Relaxed structures from a DFT study of the Σ3 (7 7 -11)/(-5 -5 13)[1-10] asymmetric tilt grain boundary in fcc Rh

They can include metastable forms and reference structures, such as a clean host or a free molecule. Learned potentials proposed many of the starting structures, and made any amorphous part.

One form of the boundary (Rh125), relaxed in r2SCAN:
125
Lattice="2.6874 0 0 -1.3437 19.8853 -0.0173 -1.3437 -2.4783 32.6203" pbc="T T T"
Rh 0 0 0
Rh 0 11.069 0.229
Rh 1.344 2.28 0.542
Rh 1.344 13.331 0.785
Rh 0 4.548 0.97
Rh 0 15.608 1.335
Rh 1.344 6.822 1.524
Rh 1.344 17.881 1.771
Rh 0 9.076 2.105
Rh 1.344 0.275 2.297
Rh 1.344 11.325 2.556
Rh 0 2.546 2.85
Rh 0 13.602 3.091
Rh 1.344 4.804 3.254
Rh 1.344 15.888 3.639
Rh 0 7.079 3.852
Rh 0 18.151 4.054
Rh 1.344 9.322 4.476
Rh 0 0.572 4.612
Rh 0 11.585 4.836
Rh 1.344 2.83 5.219
Rh 1.344 13.896 5.4
Rh 0 5.083 5.491
Rh 0 16.159 5.996
Rh 1.344 7.284 6.216
Rh -1.344 18.471 6.302
Rh 1.344 0.796 6.886
Rh 0 9.489 6.896
Rh 1.344 11.864 7.075
Rh 1.344 4.572 7.629
Rh 0 14.076 7.659
Rh 0 17.618 8.311
Rh 0 2.379 8.484
Rh 0 6.991 8.461
Rh 0 11.021 9.087
Rh -1.344 15.588 9.306
Rh 1.344 0.182 9.446
Rh 0 4.669 9.858
Rh 1.344 8.897 9.888
Rh 0 13.445 10.228
Rh -1.344 17.987 10.534
Rh 1.344 2.549 10.799
Rh 0 6.943 11.088
Rh 1.344 11.391 11.296
Rh 0 15.871 11.586
Rh 0 0.452 11.785
Rh 1.344 4.883 12.143
Rh 0 9.303 12.277
Rh -1.344 13.764 12.552
Rh 0 18.239 12.85
Rh 0 2.787 13.113
Rh 1.344 7.239 13.379
Rh 0 11.677 13.599
Rh -1.344 16.14 13.868
Rh 1.344 0.699 14.113
Rh 0 5.147 14.43
Rh 1.344 9.593 14.61
Rh 0 14.044 14.869
Rh -1.344 18.498 15.158
Rh 1.344 3.058 15.434
Rh 0 7.512 15.684
Rh -1.344 11.955 15.897
Rh 0 16.408 16.186
Rh 0 0.971 16.432
Rh 1.344 5.424 16.722
Rh 0 9.867 16.934
Rh -1.344 14.321 17.184
Rh 1.344 -1.119 17.46
Rh 0 3.334 17.749
Rh -1.344 7.785 18.008
Rh 0 12.231 18.188
Rh -1.344 16.679 18.505
Rh 1.344 1.239 18.75
Rh 0 5.701 19.019
Rh -1.344 10.14 19.239
Rh 0 14.592 19.505
Rh 0 -0.86 19.768
Rh 1.344 3.614 20.066
Rh 0 8.075 20.341
Rh -1.344 12.495 20.475
Rh 0 16.927 20.834
Rh 0 1.508 21.032
Rh -1.344 5.988 21.322
Rh 0 10.436 21.53
Rh -1.344 14.83 21.819
Rh 1.344 -0.609 22.084
Rh 0 3.934 22.39
Rh -1.344 8.481 22.73
Rh 0 12.709 22.76
Rh -1.344 17.197 23.173
Rh 1.344 1.79 23.312
Rh 0 6.357 23.531
Rh 0 14.999 24.134
Rh 0 10.388 24.157
Rh 0 -0.24 24.307
Rh 0 3.303 24.959
Rh -1.344 12.807 24.99
Rh -1.344 5.515 25.543
Rh 0 7.889 25.722
Rh -1.344 16.582 25.732
Rh 1.344 -1.092 26.316
Rh -1.344 10.094 26.402
Rh 0 1.219 26.622
Rh 0 12.295 27.127
Rh -1.344 3.483 27.218
Rh -1.344 14.548 27.399
Rh 0 5.793 27.782
Rh 0 16.807 28.006
Rh -1.344 8.057 28.143
Rh 0 -0.772 28.565
Rh 0 10.3 28.766
Rh -1.344 1.491 28.98
Rh -1.344 12.575 29.365
Rh 0 3.777 29.527
Rh 0 14.832 29.769
Rh -1.344 6.054 30.063
Rh -1.344 17.104 30.321
Rh 0 8.303 30.513
Rh -1.344 -0.503 30.847
Rh -1.344 10.557 31.094
Rh 0 1.77 31.283
Rh 0 12.83 31.648
Rh -1.344 4.048 31.833
Rh -1.344 15.099 32.076
Rh 0 6.31 32.389

One form of the boundary (Rh124), relaxed in r2SCAN:
124
Lattice="2.6874 0 0 -1.3437 19.8853 -0.0086 -1.3437 3.3068 32.2547" pbc="T T T"
Rh 1.344 5.528 0.093
Rh 1.344 16.624 0.393
Rh 0 7.799 0.614
Rh 0 18.888 0.917
Rh 1.344 10.082 1.147
Rh 0 1.267 1.42
Rh 0 12.367 1.693
Rh 1.344 3.532 1.914
Rh 1.344 14.629 2.217
Rh 0 5.798 2.394
Rh 0 16.89 2.708
Rh 1.344 8.093 2.917
Rh -1.344 19.153 3.241
Rh 0 10.377 3.441
Rh 1.344 1.526 3.74
Rh 1.344 12.622 4.021
Rh 0 3.793 4.234
Rh 0 14.874 4.513
Rh 1.344 6.083 4.653
Rh 1.344 17.152 5.035
Rh 0 8.388 5.194
Rh 0 19.399 5.586
Rh 1.344 10.628 5.785
Rh 0 1.802 6.059
Rh 0 12.86 6.375
Rh 1.344 4.048 6.564
Rh 1.344 15.125 6.823
Rh 0 6.448 6.858
Rh 0 17.338 7.307
Rh 1.344 8.594 7.562
Rh 0 20.491 8.014
Rh 0 10.8 8.073
Rh 0 4.909 8.689
Rh 0 14.016 8.795
Rh 1.344 2.845 9.231
Rh -1.344 18.497 9.152
Rh 0 7.475 9.565
Rh 1.344 12.001 9.905
Rh 0 16.369 9.975
Rh -1.344 20.781 10.361
Rh 0 9.858 10.733
Rh 1.344 5.457 10.78
Rh -1.344 14.319 11.082
Rh 0 18.716 11.433
Rh 0 3.291 11.606
Rh 1.344 7.817 11.876
Rh 0 12.23 12.187
Rh -1.344 16.637 12.358
Rh 0 21.107 12.669
Rh 0 5.71 13.015
Rh 1.344 10.139 13.122
Rh 0 14.576 13.423
Rh -1.344 19.029 13.707
Rh 1.344 3.595 13.921
Rh 0 8.06 14.204
Rh -1.344 12.501 14.487
Rh 0 16.929 14.664
Rh -1.344 21.394 14.975
Rh 1.344 5.97 15.292
Rh 0 10.405 15.448
Rh -1.344 14.85 15.739
Rh 0 19.308 16.012
Rh 0 3.871 16.244
Rh 1.344 8.328 16.518
Rh 0 12.773 16.809
Rh -1.344 17.208 16.965
Rh 1.344 1.785 17.281
Rh 0 6.25 17.592
Rh 1.344 10.677 17.769
Rh 0 15.118 18.053
Rh -1.344 19.583 18.335
Rh 1.344 4.149 18.549
Rh 0 8.602 18.833
Rh -1.344 13.039 19.134
Rh 0 17.468 19.241
Rh 0 2.071 19.587
Rh 1.344 6.541 19.898
Rh 0 10.948 20.069
Rh -1.344 15.361 20.381
Rh 0 19.888 20.65
Rh 0 4.462 20.823
Rh 1.344 8.859 21.174
Rh 0 13.32 21.523
Rh -1.344 17.721 21.476
Rh 1.344 2.397 21.895
Rh 0 6.809 22.281
Rh -1.344 11.178 22.351
Rh 0 15.703 22.691
Rh -1.344 20.333 23.026
Rh 1.344 4.681 23.104
Rh 0 9.162 23.461
Rh 0 18.269 23.567
Rh 0 2.687 24.243
Rh 0 12.378 24.183
Rh -1.344 14.585 24.694
Rh 0 5.841 24.949
Rh -1.344 8.053 25.434
Rh 0 16.73 25.398
Rh -1.344 19.13 25.692
Rh 0 10.318 25.881
Rh 0 21.377 26.198
Rh -1.344 12.55 26.471
Rh 0 3.779 26.67
Rh 0 14.79 27.063
Rh -1.344 6.027 27.222
Rh -1.344 17.096 27.603
Rh 0 8.305 27.743
Rh 0 19.385 28.022
Rh -1.344 10.556 28.235
Rh -1.344 21.652 28.516
Rh 0 12.801 28.815
Rh 1.344 4.025 29.015
Rh -1.344 15.085 29.34
Rh 0 6.288 29.548
Rh 0 17.38 29.862
Rh -1.344 8.549 30.04
Rh -1.344 19.646 30.343
Rh 0 10.812 30.564
Rh 0 21.911 30.837
Rh -1.344 13.096 31.109
Rh 0 4.29 31.339
Rh 0 15.379 31.642
Rh -1.344 6.554 31.863
Rh -1.344 17.65 32.163

One form of the boundary (Rh127), relaxed in r2SCAN:
127
Lattice="2.6874 0 0 -1.3437 19.8853 -0.0093 -1.3437 -7.5987 33.1186" pbc="T T T"
Rh -0.672 15.475 0.077
Rh 0.672 6.677 0.423
Rh 0.672 17.749 0.642
Rh 2.016 8.95 0.907
Rh 0.672 0.137 1.153
Rh 0.672 11.214 1.401
Rh 2.016 2.408 1.668
Rh -0.672 13.478 1.891
Rh 0.672 4.681 2.238
Rh 0.672 15.739 2.394
Rh 2.016 6.946 2.722
Rh -0.672 18.018 2.946
Rh 0.672 9.22 3.222
Rh 2.016 0.395 3.436
Rh -0.672 11.479 3.71
Rh 0.672 2.682 3.992
Rh 0.672 13.741 4.183
Rh 2.016 4.943 4.594
Rh -0.672 16.024 4.702
Rh 0.672 7.264 5.009
Rh 0.672 18.261 5.287
Rh -0.672 9.525 5.559
Rh 0.672 0.645 5.723
Rh 0.672 11.764 6.039
Rh 2.016 2.847 6.252
Rh -0.672 14.028 6.473
Rh -0.672 6.154 6.971
Rh 0.672 16.211 6.963
Rh 0.672 8.445 7.616
Rh 2.016 -0.424 7.681
Rh 0.672 4.154 8.007
Rh -0.672 10.691 8.128
Rh 0.672 12.909 8.43
Rh 2.016 1.956 8.837
Rh -0.672 17.446 8.754
Rh 0.672 6.488 9.297
Rh 0.672 15.276 9.559
Rh 0.672 -0.109 9.94
Rh -0.672 8.889 9.993
Rh -0.672 4.318 10.255
Rh -0.672 13.167 10.635
Rh 2.016 -2.219 11.009
Rh 0.672 2.209 11.193
Rh 0.672 10.946 11.417
Rh -0.672 6.64 11.536
Rh -0.672 15.533 11.904
Rh -0.672 0.128 12.27
Rh 0.672 4.549 12.523
Rh -0.672 8.983 12.632
Rh 0.672 13.421 12.918
Rh 0.672 -1.979 13.277
Rh -0.672 2.463 13.514
Rh 0.672 6.923 13.767
Rh -0.672 11.337 13.855
Rh 0.672 15.794 14.221
Rh 0.672 0.375 14.585
Rh -0.672 4.814 14.8
Rh 0.672 9.276 14.953
Rh -0.672 13.719 15.233
Rh -0.672 -1.721 15.577
Rh 0.672 2.725 15.844
Rh -0.672 7.185 16.044
Rh 0.672 11.625 16.202
Rh -0.672 16.078 16.548
Rh -0.672 0.646 16.913
Rh 0.672 5.086 17.071
Rh -0.672 9.546 17.271
Rh 0.672 13.993 17.538
Rh 0.672 -1.447 17.882
Rh -0.672 2.996 18.162
Rh 0.672 7.457 18.315
Rh -0.672 11.896 18.53
Rh -0.672 -3.522 18.894
Rh 0.672 0.935 19.26
Rh -0.672 5.348 19.348
Rh 0.672 9.809 19.601
Rh -0.672 14.251 19.838
Rh -0.672 -1.149 20.197
Rh 0.672 3.288 20.483
Rh -0.672 7.722 20.592
Rh 0.672 12.144 20.845
Rh 0.672 -3.262 21.211
Rh 0.672 5.632 21.579
Rh -0.672 1.325 21.698
Rh -0.672 10.062 21.922
Rh -2.016 14.491 22.106
Rh 0.672 -0.896 22.48
Rh 0.672 7.953 22.86
Rh 0.672 3.383 23.122
Rh -0.672 12.38 23.175
Rh -0.672 -3.004 23.556
Rh -0.672 5.783 23.818
Rh -2.016 10.315 24.278
Rh 0.672 -5.175 24.361
Rh -0.672 -0.638 24.685
Rh 0.672 1.581 24.988
Rh -0.672 8.117 25.108
Rh -2.016 12.695 25.434
Rh -0.672 3.826 25.499
Rh 0.672 6.118 26.144
Rh -0.672 -3.94 26.152
Rh 0.672 -1.757 26.642
Rh -2.016 9.425 26.863
Rh -0.672 0.507 27.076
Rh -0.672 11.626 27.392
Rh 0.672 2.746 27.557
Rh -0.672 -5.99 27.828
Rh -0.672 5.007 28.106
Rh 0.672 -3.753 28.413
Rh -2.016 7.328 28.521
Rh -0.672 -1.47 28.932
Rh -0.672 9.589 29.123
Rh 0.672 0.792 29.405
Rh -2.016 11.877 29.679
Rh -0.672 3.052 29.893
Rh 0.672 -5.746 30.169
Rh -2.016 5.325 30.393
Rh -0.672 -3.468 30.722
Rh -0.672 7.591 30.877
Rh 0.672 -1.207 31.224
Rh -2.016 9.863 31.447
Rh -0.672 1.057 31.714
Rh -0.672 12.134 31.962
Rh -2.016 3.322 32.208
Rh -0.672 -5.478 32.473
Rh -0.672 5.594 32.692
Rh 0.672 -3.204 33.038
